Relaxed surfaces of Hg5Hf9C8 (C2/m)

Miller indices refer to the conventional cell with roughly a = 5.7 Å, b = 3.3 Å, c = 73.0 Å, beta = 93.2°. A slab's termination, or an adsorbate's site, needn't be the most stable one. Unless it was free, the lattice is the bulk crystal's, which may come from another functional.

A (001) slab (16 C, 18 Hf and 10 Hg atoms), relaxed in r2SCAN:
44
Lattice="3.2964 0 0 1.6482 2.8552 0 0 0 85.68" pbc="T T F"
Hg 3.296 2.067 7.294
Hg 3.296 0.039 10.144
Hg 1.648 2.222 13.044
Hg 1.648 1.891 15.834
Hf 3.296 0.944 18.176
C 3.296 2.847 19.316
Hf 1.648 1.896 20.777
C 3.296 0.944 22.044
Hf 3.296 2.848 23.409
C 1.648 1.897 24.725
Hf 3.296 0.945 26.065
C 3.296 2.849 27.398
Hf 1.648 1.898 28.732
C 3.296 0.946 30.068
Hf 3.296 2.85 31.399
C 1.648 1.898 32.741
Hf 3.296 0.947 34.055
C 3.296 2.851 35.423
Hf 1.648 1.899 36.688
C 3.296 0.948 38.149
Hf 3.296 2.851 39.295
Hg 1.648 1.901 41.646
Hg 3.296 0.954 44.034
Hf 1.648 0.004 46.385
C 1.648 1.908 47.531
Hf 3.296 0.956 48.993
C 1.648 0.005 50.257
Hf 1.648 1.908 51.625
C 3.296 0.957 52.94
Hf 1.648 0.005 54.281
C 1.648 1.909 55.612
Hf 3.296 0.958 56.948
C 1.648 0.006 58.282
Hf 1.648 1.91 59.615
C 3.296 0.958 60.955
Hf 1.648 0.007 62.271
C 1.648 1.911 63.636
Hf 3.296 0.959 64.904
C 1.648 0.008 66.364
Hf 1.648 1.911 67.504
Hg 3.296 0.964 69.846
Hg 3.296 0.633 72.636
Hg 1.648 2.816 75.536
Hg 1.648 0.788 78.386
